Relaxed structures from a DFT study of interstitial Cu at the extrinsic stacking fault on (111) in Si (Fd-3m)

They can include metastable forms, forms that only their symmetry keeps from distorting, and reference structures, such as a clean host or a free molecule. Many lattices were held, and may come from another functional. Learned potentials proposed many of the starting structures, and made any amorphous part.

A periodic cell with the fault and a point defect at one site (1 Cu and 240 Si atoms, charge +1), relaxed in r2SCAN:
241
Lattice="11.54 -6.6626 0 0 13.3252 0 0 0 31.4439" pbc="T T T"
Si 11.539 -6.662 2.338
Si 5.769 -3.33 2.338
Si 9.616 -3.331 2.338
Si 3.846 0.001 2.338
Si 7.692 0.001 2.338
Si 1.922 3.332 2.338
Si 5.769 3.332 2.338
Si 9.615 3.332 2.338
Si -0.001 6.663 2.338
Si 3.845 6.663 2.338
Si 7.692 6.663 2.338
Si 1.922 9.995 2.338
Si 7.692 -4.441 3.12
Si 1.922 -1.109 3.121
Si 5.769 -1.11 3.121
Si 9.616 -1.11 3.12
Si -0.001 2.222 3.121
Si 3.845 2.222 3.121
Si 7.692 2.222 3.12
Si 1.922 5.553 3.121
Si 5.769 5.553 3.12
Si 9.615 5.553 3.121
Si -0.001 8.884 3.12
Si 3.845 8.884 3.12
Si 7.693 -4.441 5.475
Si 1.923 -1.11 5.476
Si 5.77 -1.11 5.476
Si 9.617 -1.11 5.475
Si 0 2.221 5.476
Si 3.846 2.221 5.476
Si 7.693 2.221 5.475
Si 1.923 5.553 5.476
Si 5.77 5.552 5.475
Si 9.616 5.552 5.476
Si 0 8.884 5.475
Si 3.846 8.884 5.475
Si 9.617 -5.552 6.258
Si 3.847 -2.221 6.258
Si 7.694 -2.221 6.259
Si 1.923 1.11 6.258
Si 5.77 1.111 6.258
Si 9.617 1.111 6.256
Si 0 4.442 6.258
Si 3.847 4.442 6.258
Si 7.693 4.442 6.259
Si 1.924 7.774 6.258
Si 5.77 7.773 6.256
Si 0 11.104 6.258
Si 9.617 -5.552 8.612
Si 3.848 -2.222 8.612
Si 7.696 -2.221 8.614
Si 1.924 1.11 8.614
Si 5.772 1.11 8.613
Si 9.618 1.11 8.61
Si 0.001 4.442 8.612
Si 3.848 4.442 8.613
Si 7.693 4.441 8.614
Si 1.925 7.774 8.613
Si 5.771 7.773 8.61
Si 0.001 11.103 8.612
Si 5.772 -3.332 9.393
Si 9.619 -3.332 9.397
Si 0 -0.001 9.393
Si 3.849 -0.001 9.393
Si 7.696 0 9.393
Si 1.925 3.332 9.393
Si 5.77 3.33 9.398
Si 9.617 3.33 9.394
Si 0.001 6.663 9.393
Si 3.849 6.663 9.393
Si 7.694 6.662 9.394
Si 1.925 9.995 9.397
Si 3.85 -0.002 11.746
Si 7.7 0.001 11.746
Si 11.539 0.003 11.745
Si 1.925 3.333 11.746
Si 9.618 3.327 11.746
Si 3.853 6.665 11.746
Si 7.691 6.663 11.746
Si 5.774 9.989 11.746
Si 0 13.323 11.746
Si 9.618 -3.332 11.752
Si 5.773 3.331 11.752
Si 1.926 9.992 11.751
Si 7.697 -4.443 12.539
Si 1.926 -1.106 12.53
Si 5.777 -1.113 12.525
Si 9.621 -1.111 12.538
Si 0.007 2.218 12.53
Si 3.844 2.218 12.53
Si 7.695 2.219 12.539
Si 9.615 5.549 12.525
Si 1.926 5.557 12.523
Si 5.771 5.551 12.538
Si 0.002 8.884 12.538
Si 3.85 8.884 12.538
Si 7.699 -4.445 14.911
Si 11.532 -4.432 14.905
Si 5.821 -1.136 14.894
Si 9.625 -1.112 14.911
Si 3.862 2.229 14.904
Si 7.695 2.218 14.911
Si 9.576 5.527 14.895
Si 1.928 5.612 14.893
Si 5.77 5.55 14.911
Si 0.002 8.888 14.911
Si 3.852 8.888 14.911
Si 1.928 12.199 14.904
Si 9.612 -3.328 15.715
Si 3.903 -0.032 15.686
Si 7.71 0.003 15.712
Si 11.534 0.01 15.712
Si 5.781 3.334 15.715
Si 9.617 3.321 15.712
Si 1.926 3.4 15.683
Si 11.495 6.634 15.687
Si 3.861 6.673 15.712
Si 7.685 6.665 15.712
Si 1.927 9.985 15.715
Si 5.777 9.983 15.712
Cu 1.936 1.132 16.515
Si 5.774 -3.333 18.062
Si 9.613 -3.329 18.062
Si 3.862 -0.008 18.073
Si 7.697 -0.002 18.062
Si 1.926 3.347 18.072
Si 5.779 3.334 18.062
Si 9.619 3.33 18.062
Si 0.003 6.663 18.062
Si 3.85 6.663 18.062
Si 7.695 6.661 18.062
Si 11.532 6.656 18.073
Si 1.926 9.986 18.062
Si 9.612 -5.544 18.853
Si 7.692 -2.219 18.856
Si 11.53 -2.22 18.853
Si 1.926 1.11 18.927
Si 5.781 1.119 18.853
Si 9.619 1.11 18.854
Si 3.862 4.443 18.853
Si 7.7 4.443 18.856
Si 1.926 7.768 18.855
Si 5.773 7.772 18.854
Si 0.007 11.093 18.853
Si 3.845 11.092 18.853
Si 9.615 -5.55 21.227
Si 7.694 -2.22 21.228
Si 11.538 -2.22 21.227
Si 5.774 1.113 21.227
Si 9.618 1.11 21.227
Si 3.852 4.443 21.227
Si 7.696 4.442 21.228
Si 1.925 7.772 21.228
Si 5.772 7.773 21.227
Si 0.002 11.1 21.227
Si 3.847 11.1 21.227
Si 1.925 1.111 21.297
Si 5.772 -3.332 22.016
Si 9.616 -3.33 22.017
Si 3.862 -0.008 22.024
Si 7.696 0 22.016
Si 1.925 3.348 22.024
Si 5.773 3.332 22.017
Si 9.617 3.33 22.016
Si 0.001 6.664 22.016
Si 3.849 6.664 22.016
Si 7.694 6.662 22.016
Si 11.528 6.655 22.023
Si 1.925 9.992 22.017
Si 5.769 -3.331 24.369
Si 9.615 -3.331 24.37
Si 3.848 -0.002 24.377
Si 7.693 0.001 24.369
Si 1.923 3.334 24.377
Si 5.77 3.332 24.37
Si 9.617 3.331 24.369
Si -0.001 6.662 24.369
Si 3.847 6.662 24.369
Si 7.693 6.663 24.369
Si 11.537 6.661 24.377
Si 1.923 9.992 24.37
Si 7.692 -4.441 25.152
Si 11.538 -4.441 25.153
Si 5.772 -1.112 25.155
Si 9.616 -1.11 25.152
Si 3.847 2.222 25.153
Si 7.693 2.221 25.152
Si 1.923 5.555 25.155
Si 5.77 5.553 25.152
Si 9.613 5.551 25.155
Si -0.001 8.883 25.152
Si 3.847 8.883 25.152
Si 1.923 12.213 25.153
Si 7.692 -4.441 27.507
Si 11.538 -4.441 27.508
Si 1.922 -1.11 27.508
Si 5.769 -1.11 27.509
Si 9.615 -1.11 27.507
Si 3.845 2.221 27.508
Si 7.692 2.222 27.507
Si 11.538 2.221 27.507
Si 1.922 5.553 27.509
Si 5.769 5.553 27.507
Si 9.615 5.552 27.509
Si 3.845 8.883 27.507
Si 9.615 -5.551 28.29
Si 3.845 -2.221 28.29
Si 7.692 -2.22 28.291
Si 11.538 -2.22 28.29
Si 1.922 1.111 28.29
Si 5.769 1.111 28.29
Si 9.615 1.111 28.29
Si 3.845 4.443 28.29
Si 7.691 4.442 28.291
Si 11.538 4.442 28.29
Si 1.922 7.774 28.291
Si 5.769 7.774 28.29
Si 9.615 -5.551 30.645
Si 3.845 -2.22 30.645
Si 7.692 -2.22 30.645
Si 11.538 -2.22 30.645
Si 1.922 1.111 30.645
Si 5.768 1.111 30.645
Si 9.615 1.111 30.645
Si 3.845 4.443 30.645
Si 7.691 4.443 30.645
Si 11.538 4.443 30.645
Si 1.921 7.774 30.646
Si 5.768 7.774 30.645
Si 11.538 -6.662 31.427
Si 5.768 -3.33 31.428
Si 9.615 -3.33 31.428
Si 3.845 0.001 31.427
Si 7.691 0.001 31.427
Si 11.538 0.001 31.428
Si 1.922 3.332 31.427
Si 5.768 3.332 31.427
Si 9.615 3.333 31.427
Si 3.845 6.664 31.428
Si 7.692 6.664 31.427
Si 1.922 9.995 31.428

A periodic cell with the fault and a point defect at one site (1 Cu and 240 Si atoms, charge +1), relaxed in r2SCAN:
241
Lattice="11.54 -6.6626 0 0 13.3252 0 0 0 31.4439" pbc="T T T"
Si 5.769 -3.33 2.34
Si 9.616 -3.331 2.34
Si -0.001 0.001 2.341
Si 3.846 0.001 2.34
Si 7.693 0.001 2.341
Si 1.923 3.332 2.34
Si 5.769 3.332 2.34
Si 9.616 3.332 2.34
Si -0.001 6.663 2.34
Si 3.846 6.663 2.341
Si 7.693 6.663 2.34
Si 1.923 9.995 2.34
Si 7.693 -4.441 3.122
Si 1.923 -1.11 3.122
Si 5.769 -1.11 3.122
Si 9.617 -1.11 3.122
Si 0 2.222 3.122
Si 3.846 2.222 3.122
Si 7.693 2.222 3.122
Si 1.923 5.553 3.122
Si 5.77 5.553 3.122
Si 9.616 5.553 3.122
Si -0.001 8.884 3.122
Si 3.846 8.885 3.122
Si 7.693 -4.441 5.476
Si 1.923 -1.11 5.477
Si 5.769 -1.11 5.477
Si 9.617 -1.11 5.477
Si 0 2.222 5.476
Si 3.846 2.221 5.477
Si 7.692 2.222 5.477
Si 1.923 5.552 5.477
Si 5.769 5.552 5.477
Si 9.615 5.552 5.476
Si -0.001 8.884 5.476
Si 3.846 8.885 5.477
Si 9.616 -5.552 6.257
Si 3.846 -2.22 6.26
Si 7.693 -2.22 6.257
Si 1.923 1.111 6.259
Si 5.769 1.111 6.259
Si 9.616 1.111 6.257
Si 0 4.442 6.26
Si 3.846 4.442 6.259
Si 7.692 4.442 6.26
Si 1.923 7.774 6.257
Si 5.769 7.774 6.257
Si -0.001 11.105 6.257
Si 9.616 -5.552 8.611
Si 3.846 -2.22 8.615
Si 7.693 -2.221 8.611
Si 1.923 1.111 8.613
Si 5.769 1.111 8.613
Si 9.616 1.111 8.611
Si 0 4.442 8.615
Si 3.846 4.442 8.613
Si 7.692 4.441 8.615
Si 1.923 7.773 8.611
Si 5.769 7.773 8.611
Si -0.001 11.105 8.611
Si 5.77 -3.331 9.393
Si 9.615 -3.332 9.393
Si -0.001 0 9.393
Si 3.846 0.002 9.396
Si 7.693 0 9.393
Si 1.924 3.331 9.396
Si 5.768 3.331 9.396
Si 9.617 3.331 9.393
Si -0.001 6.664 9.393
Si 3.846 6.663 9.393
Si 7.693 6.664 9.393
Si 1.922 9.994 9.393
Si 9.614 -3.332 11.745
Si 3.846 0 11.75
Si 7.694 -0.001 11.746
Si 11.539 0.002 11.745
Si 1.923 3.33 11.75
Si 5.768 3.33 11.75
Si 9.618 3.331 11.745
Si 3.846 6.664 11.746
Si 7.693 6.664 11.745
Si 11.538 6.661 11.745
Si 1.921 9.992 11.745
Si 5.771 9.992 11.744
Si 7.693 -4.442 12.536
Si 11.538 -4.442 12.528
Si 5.771 -1.113 12.529
Si 9.618 -1.112 12.53
Si 3.846 2.221 12.544
Si 7.695 2.221 12.528
Si 1.922 5.554 12.528
Si 5.771 5.554 12.528
Si 9.614 5.551 12.53
Si 0 8.883 12.537
Si 3.846 8.886 12.53
Si 1.922 12.213 12.528
Si 7.694 -4.442 14.911
Si 11.531 -4.441 14.9
Si 5.774 -1.119 14.9
Si 9.622 -1.114 14.901
Si 3.847 2.22 14.925
Si 7.703 2.221 14.9
Si 9.612 5.549 14.902
Si 1.918 5.559 14.9
Si 5.775 5.559 14.9
Si 0.001 8.883 14.911
Si 3.847 8.889 14.902
Si 1.92 12.206 14.9
Si 9.615 -3.33 15.699
Si 3.847 -0.015 15.684
Si 7.696 -0.002 15.674
Si 11.537 0.001 15.699
Si 1.911 3.338 15.684
Si 5.783 3.339 15.683
Si 9.619 3.333 15.699
Si 3.847 6.666 15.674
Si 7.696 6.663 15.699
Si 11.538 6.661 15.675
Si 1.924 9.991 15.699
Si 5.769 9.991 15.699
Si 3.849 -0.092 18.036
Si 7.74 -0.026 18.017
Si 1.844 3.38 18.036
Si 5.854 3.38 18.035
Si 11.498 6.637 18.018
Si 3.848 6.717 18.017
Si 5.776 -3.333 18.051
Si 9.612 -3.334 18.051
Si 9.624 3.328 18.051
Si 0.001 6.669 18.051
Si 7.695 6.669 18.051
Si 1.919 9.991 18.051
Cu 3.853 2.228 18.476
Si 9.612 -5.548 18.852
Si 7.694 -2.227 18.852
Si 11.496 -2.195 18.887
Si 1.846 1.065 18.871
Si 5.853 1.064 18.872
Si 9.624 1.114 18.852
Si 3.848 4.539 18.872
Si 7.74 4.468 18.888
Si 1.918 7.777 18.852
Si 5.778 7.777 18.852
Si 0.001 11.098 18.852
Si 3.847 11.054 18.887
Si 9.616 -5.553 21.226
Si 7.694 -2.222 21.227
Si 1.911 1.103 21.243
Si 5.783 1.103 21.244
Si 9.618 1.11 21.227
Si 3.847 4.456 21.244
Si 1.924 7.774 21.227
Si 5.77 7.774 21.227
Si 0 11.104 21.227
Si 11.534 -2.218 21.252
Si 7.7 4.445 21.252
Si 3.847 11.097 21.252
Si 5.777 -3.335 22.023
Si 9.612 -3.336 22.023
Si 3.847 -0.001 22.015
Si 7.706 -0.007 22.027
Si 1.923 3.331 22.016
Si 5.772 3.331 22.016
Si 9.623 3.327 22.023
Si 0.001 6.669 22.023
Si 3.847 6.676 22.028
Si 7.693 6.669 22.023
Si 11.528 6.655 22.027
Si 1.918 9.991 22.023
Si 5.772 -3.333 24.376
Si 9.614 -3.333 24.375
Si 3.847 0.001 24.371
Si 7.696 -0.002 24.379
Si 1.924 3.33 24.371
Si 5.769 3.33 24.371
Si 9.619 3.33 24.375
Si 0 6.665 24.376
Si 3.847 6.666 24.379
Si 7.693 6.665 24.375
Si 11.537 6.661 24.378
Si 1.921 9.993 24.376
Si 7.693 -4.442 25.161
Si 1.923 -1.111 25.155
Si 5.77 -1.111 25.155
Si 9.619 -1.112 25.158
Si 0 2.221 25.154
Si 3.847 2.22 25.155
Si 7.694 2.22 25.155
Si 1.923 5.552 25.155
Si 5.77 5.552 25.155
Si 9.614 5.55 25.158
Si 0 8.883 25.161
Si 3.847 8.886 25.158
Si 7.693 -4.442 27.514
Si 1.924 -1.11 27.51
Si 5.769 -1.11 27.51
Si 9.617 -1.111 27.512
Si 0 2.221 27.51
Si 3.846 2.221 27.51
Si 7.693 2.221 27.51
Si 1.923 5.552 27.51
Si 5.77 5.552 27.51
Si 9.616 5.552 27.512
Si 0 8.884 27.514
Si 3.846 8.885 27.512
Si 9.617 -5.552 28.293
Si 3.846 -2.22 28.294
Si 7.693 -2.22 28.294
Si 1.923 1.111 28.292
Si 5.77 1.111 28.292
Si 9.616 1.11 28.293
Si 0 4.442 28.294
Si 3.846 4.442 28.292
Si 7.692 4.441 28.294
Si 1.924 7.773 28.294
Si 5.769 7.773 28.294
Si 0 11.105 28.293
Si 9.617 -5.552 30.648
Si 3.846 -2.22 30.648
Si 7.693 -2.22 30.648
Si 1.923 1.111 30.647
Si 5.77 1.111 30.647
Si 9.616 1.111 30.648
Si 0 4.442 30.648
Si 3.846 4.442 30.647
Si 7.692 4.442 30.648
Si 1.923 7.773 30.648
Si 5.769 7.773 30.648
Si 0 11.105 30.648
Si 5.77 -3.331 31.43
Si 9.616 -3.331 31.43
Si 0 0.001 31.43
Si 3.846 0.001 31.43
Si 7.693 0.001 31.431
Si 1.923 3.332 31.43
Si 5.769 3.332 31.43
Si 9.616 3.332 31.43
Si 0 6.663 31.43
Si 3.846 6.663 31.431
Si 7.693 6.663 31.43
Si 1.923 9.995 31.43

A periodic cell with the fault and a point defect at one site (1 Cu and 240 Si atoms, charge +1), relaxed in r2SCAN:
241
Lattice="11.54 -6.6626 0 0 13.3252 0 0 0 31.4439" pbc="T T T"
Cu 1.937 1.127 1.556
Si 9.611 -3.326 2.329
Si 7.709 0.005 2.334
Si 11.532 0.012 2.334
Si 5.777 3.336 2.329
Si 9.614 3.322 2.334
Si 3.858 6.675 2.334
Si 7.683 6.667 2.334
Si 1.924 9.987 2.329
Si 5.776 9.984 2.334
Si 3.904 -0.033 2.362
Si 1.923 3.402 2.364
Si 11.489 6.634 2.359
Si 7.698 -4.444 3.132
Si 11.529 -4.432 3.139
Si 5.822 -1.136 3.15
Si 9.623 -1.111 3.132
Si 3.86 2.23 3.138
Si 7.691 2.22 3.132
Si 9.571 5.527 3.149
Si 5.767 5.552 3.132
Si 0 8.89 3.132
Si 3.85 8.891 3.132
Si 1.925 12.201 3.138
Si 1.926 5.614 3.151
Si 7.694 -4.442 5.486
Si 1.924 -1.105 5.495
Si 5.774 -1.111 5.501
Si 9.617 -1.109 5.486
Si 0.005 2.219 5.496
Si 3.843 2.219 5.495
Si 7.695 2.221 5.486
Si 1.924 5.557 5.501
Si 5.771 5.553 5.486
Si 9.615 5.551 5.5
Si 0 8.883 5.486
Si 3.848 8.884 5.486
Si 9.616 -5.551 6.273
Si 3.848 -2.223 6.273
Si 7.699 -2.224 6.276
Si 11.539 -2.219 6.273
Si 1.924 1.111 6.28
Si 5.773 1.113 6.273
Si 9.618 1.111 6.272
Si 3.85 4.443 6.272
Si 7.69 4.439 6.276
Si 1.924 7.78 6.276
Si 5.771 7.773 6.272
Si 0.001 11.102 6.273
Si 9.617 -5.552 8.628
Si 3.847 -2.221 8.628
Si 7.695 -2.222 8.63
Si 1.924 1.11 8.634
Si 5.77 1.111 8.628
Si 9.617 1.11 8.626
Si 0 4.441 8.628
Si 3.847 4.441 8.628
Si 7.693 4.441 8.63
Si 1.924 7.775 8.63
Si 5.77 7.773 8.626
Si 0.001 11.104 8.628
Si 5.771 -3.332 9.41
Si 9.618 -3.332 9.412
Si 0 -0.001 9.412
Si 3.848 -0.001 9.411
Si 7.694 0 9.41
Si 1.924 3.332 9.411
Si 5.77 3.331 9.412
Si 9.617 3.33 9.41
Si 0 6.663 9.41
Si 3.847 6.663 9.41
Si 7.694 6.662 9.41
Si 1.924 9.995 9.412
Si 9.616 -3.333 11.764
Si 3.847 -0.001 11.764
Si 7.693 -0.001 11.763
Si 1.923 3.331 11.764
Si 5.769 3.33 11.764
Si 9.616 3.33 11.763
Si -0.001 6.661 11.763
Si 3.846 6.661 11.763
Si 7.693 6.662 11.763
Si 1.923 9.993 11.764
Si 5.769 9.993 11.763
Si -0.001 13.324 11.764
Si 1.923 -1.111 12.55
Si 5.77 -1.112 12.549
Si 9.616 -1.111 12.549
Si 0 2.22 12.55
Si 3.846 2.22 12.55
Si 7.693 2.22 12.549
Si 1.923 5.552 12.549
Si 5.77 5.551 12.549
Si 9.616 5.551 12.55
Si 0 8.882 12.549
Si 3.847 8.882 12.549
Si 7.693 8.882 12.549
Si 5.769 -1.112 14.923
Si 9.616 -1.111 14.923
Si -0.001 2.22 14.923
Si 3.846 2.22 14.923
Si 7.693 2.22 14.923
Si 1.923 5.551 14.923
Si 5.769 5.551 14.923
Si 9.616 5.551 14.923
Si -0.001 8.882 14.922
Si 3.846 8.882 14.922
Si 7.692 8.882 14.922
Si 1.923 12.214 14.923
Si 9.616 -3.332 15.708
Si 3.846 -0.001 15.708
Si 7.692 -0.001 15.708
Si 1.922 3.33 15.708
Si 5.769 3.33 15.708
Si 9.616 3.33 15.708
Si -0.001 6.661 15.708
Si 3.846 6.661 15.708
Si 7.692 6.661 15.708
Si 11.539 6.661 15.708
Si 1.922 9.993 15.707
Si 5.769 9.993 15.708
Si 5.769 -3.332 18.058
Si 9.616 -3.331 18.059
Si -0.001 0 18.059
Si 3.846 0 18.059
Si 7.693 0 18.059
Si 1.923 3.331 18.059
Si 5.77 3.331 18.059
Si 9.616 3.331 18.059
Si -0.001 6.662 18.058
Si 3.846 6.662 18.058
Si 7.692 6.662 18.059
Si 1.923 9.993 18.058
Si 9.616 -5.552 18.844
Si 3.846 -2.221 18.843
Si 7.692 -2.221 18.843
Si 1.922 1.11 18.843
Si 5.769 1.11 18.844
Si 9.616 1.11 18.844
Si -0.001 4.441 18.844
Si 3.846 4.441 18.844
Si 7.693 4.441 18.844
Si 1.922 7.772 18.843
Si 5.769 7.773 18.844
Si -0.001 11.104 18.843
Si 9.616 -5.551 21.217
Si 3.846 -2.221 21.217
Si 7.692 -2.22 21.217
Si 1.923 1.111 21.217
Si 5.77 1.111 21.217
Si 9.616 1.111 21.217
Si -0.001 4.443 21.217
Si 3.847 4.443 21.217
Si 7.694 4.443 21.217
Si 1.923 7.773 21.217
Si 5.77 7.774 21.217
Si -0.001 11.105 21.217
Si 5.77 -3.331 22.003
Si 9.616 -3.33 22.002
Si -0.001 0.001 22.002
Si 3.847 0.001 22.002
Si 7.693 0.001 22.004
Si 1.923 3.332 22.002
Si 5.771 3.333 22.002
Si 9.616 3.332 22.004
Si 0 6.664 22.004
Si 3.847 6.664 22.003
Si 7.693 6.664 22.004
Si 1.923 9.994 22.002
Si 11.539 -6.662 24.354
Si 5.77 -3.33 24.356
Si 9.614 -3.328 24.354
Si 3.848 0.001 24.354
Si 7.694 0.002 24.357
Si 1.924 3.334 24.354
Si 5.773 3.334 24.354
Si 9.617 3.333 24.357
Si 0 6.664 24.357
Si 3.847 6.664 24.357
Si 7.693 6.664 24.357
Si 1.923 9.993 24.354
Si 7.694 -4.44 25.139
Si 1.924 -1.11 25.132
Si 5.771 -1.109 25.139
Si 9.617 -1.109 25.14
Si -0.001 2.223 25.132
Si 3.849 2.224 25.132
Si 7.694 2.222 25.14
Si 1.924 5.554 25.139
Si 5.77 5.554 25.14
Si 9.616 5.554 25.139
Si 0 8.885 25.139
Si 3.847 8.885 25.139
Si 7.693 -4.44 27.495
Si 11.529 -4.433 27.487
Si 5.772 -1.109 27.493
Si 9.616 -1.108 27.495
Si 3.86 2.23 27.487
Si 7.695 2.223 27.495
Si 1.924 5.555 27.493
Si 5.771 5.555 27.495
Si 9.616 5.553 27.494
Si 0 8.884 27.494
Si 3.848 8.884 27.494
Si 1.924 12.203 27.487
Si 1.925 1.113 28.221
Si 9.615 -5.552 28.279
Si 3.851 -2.22 28.279
Si 7.695 -2.219 28.279
Si 5.773 1.11 28.279
Si 9.617 1.112 28.28
Si 0.002 4.447 28.279
Si 3.847 4.447 28.28
Si 7.694 4.444 28.279
Si 11.538 4.443 28.279
Si 1.924 7.776 28.278
Si 5.771 7.775 28.28
Si 9.61 -5.541 30.635
Si 7.689 -2.217 30.632
Si 11.528 -2.218 30.635
Si 1.923 1.111 30.572
Si 5.778 1.121 30.635
Si 9.617 1.112 30.634
Si 3.859 4.445 30.636
Si 7.698 4.446 30.633
Si 1.924 7.769 30.632
Si 5.771 7.775 30.634
Si 0.005 11.093 30.635
Si 3.843 11.094 30.635
Si 5.772 -3.33 31.423
Si 9.61 -3.326 31.422
Si 3.862 -0.007 31.416
Si 7.695 0.001 31.423
Si 1.924 3.349 31.417
Si 5.778 3.337 31.423
Si 9.616 3.332 31.423
Si 0.001 6.665 31.423
Si 3.848 6.666 31.423
Si 7.693 6.664 31.424
Si 11.527 6.656 31.414
Si 1.924 9.987 31.422
